Relaxed crystal structures

SrCa3O4 (Cmmm), relaxed in HSE06:
{"group": "Cmmm", "cell": {"a": 9.784, "b": 6.923, "c": 3.457}, "sites": [["Sr", "2a", 0, 0, 0], ["Ca", "2b", 0.5, 0, 0], ["Ca", "4f", 0.25, 0.25, 0.5], ["O", "4g", 0.2547, 0, 0], ["O", "4j", 0, 0.2599, 0.5]]}

Ba4SiP4 (P-43n), relaxed in HSE06:
{"group": "P-43n", "cell": {"a": 13.046}, "sites": [["Ba", "8e", 0.1454, 0.1454, 0.1454], ["Ba", "24i", 0.0939, 0.3548, 0.8675], ["Si", "2a", 0, 0, 0], ["Si", "6c", 0.25, 0.5, 0], ["P", "8e", 0.3986, 0.3986, 0.3986], ["P", "24i", 0.1003, 0.3461, 0.609]]}
